Relaxed crystal structures

Sc4CoPt3 (Pmmm), relaxed in r2SCAN:
{"group": "Pmmm", "cell": {"a": 3.316, "b": 4.565, "c": 9.122}, "sites": [["Sc", "1a", 0, 0, 0], ["Sc", "1c", 0, 0, 0.5], ["Sc", "2r", 0, 0.5, 0.2436], ["Co", "1f", 0.5, 0.5, 0], ["Pt", "1h", 0.5, 0.5, 0.5], ["Pt", "2s", 0.5, 0, 0.2494]]}

CoPt (P4/mmm), relaxed in r2SCAN:
{"group": "P4/mmm", "cell": {"a": 2.675, "c": 3.732}, "sites": [["Co", "1a", 0, 0, 0], ["Pt", "1d", 0.5, 0.5, 0.5]]}

TiCoPt2 (P4/mmm), relaxed in r2SCAN:
{"group": "P4/mmm", "cell": {"a": 3.852, "c": 3.782}, "sites": [["Ti", "1a", 0, 0, 0], ["Co", "1c", 0.5, 0.5, 0], ["Pt", "2e", 0, 0.5, 0.5]]}

Ti2Co3Pt3 (Pmmm), relaxed in r2SCAN:
{"group": "Pmmm", "cell": {"a": 3.746, "b": 3.781, "c": 7.573}, "sites": [["Ti", "2q", 0, 0, 0.2374], ["Co", "1b", 0.5, 0, 0], ["Co", "1e", 0, 0.5, 0], ["Co", "1g", 0, 0.5, 0.5], ["Pt", "1d", 0.5, 0, 0.5], ["Pt", "2t", 0.5, 0.5, 0.242]]}

FeCoPt2 (P4/mmm), relaxed in r2SCAN:
{"group": "P4/mmm", "cell": {"a": 2.702, "c": 7.472}, "sites": [["Fe", "1a", 0, 0, 0], ["Co", "1b", 0, 0, 0.5], ["Pt", "2h", 0.5, 0.5, 0.2529]]}

CoNiPt2 (P4/mmm), relaxed in r2SCAN:
{"group": "P4/mmm", "cell": {"a": 2.69, "c": 7.308}, "sites": [["Co", "1a", 0, 0, 0], ["Ni", "1b", 0, 0, 0.5], ["Pt", "2h", 0.5, 0.5, 0.2502]]}

CrCoPt2 (P4/mmm), relaxed in r2SCAN:
{"group": "P4/mmm", "cell": {"a": 3.879, "c": 3.706}, "sites": [["Cr", "1a", 0, 0, 0], ["Co", "1c", 0.5, 0.5, 0], ["Pt", "2e", 0, 0.5, 0.5]]}

HfCoPt2 (P4/mmm), relaxed in r2SCAN:
{"group": "P4/mmm", "cell": {"a": 3.93, "c": 3.92}, "sites": [["Hf", "1a", 0, 0, 0], ["Co", "1c", 0.5, 0.5, 0], ["Pt", "2e", 0, 0.5, 0.5]]}

NpCoPt (Imma), relaxed in r2SCAN:
{"group": "Imma", "cell": {"a": 5.146, "b": 5.427, "c": 7.482}, "sites": [["Np", "4e", 0, 0.25, 0.616], ["Co", "4c", 0.25, 0.25, 0.25], ["Pt", "4a", 0, 0, 0]]}

MoCoPt2 (P4/mmm), relaxed in r2SCAN:
{"group": "P4/mmm", "cell": {"a": 3.81, "c": 3.932}, "sites": [["Mo", "1a", 0, 0, 0], ["Co", "1c", 0.5, 0.5, 0], ["Pt", "2e", 0, 0.5, 0.5]]}

FeCoPt2 (P4/mmm), relaxed in r2SCAN:
{"group": "P4/mmm", "cell": {"a": 3.831, "c": 3.721}, "sites": [["Fe", "1a", 0, 0, 0], ["Co", "1c", 0.5, 0.5, 0], ["Pt", "2e", 0, 0.5, 0.5]]}
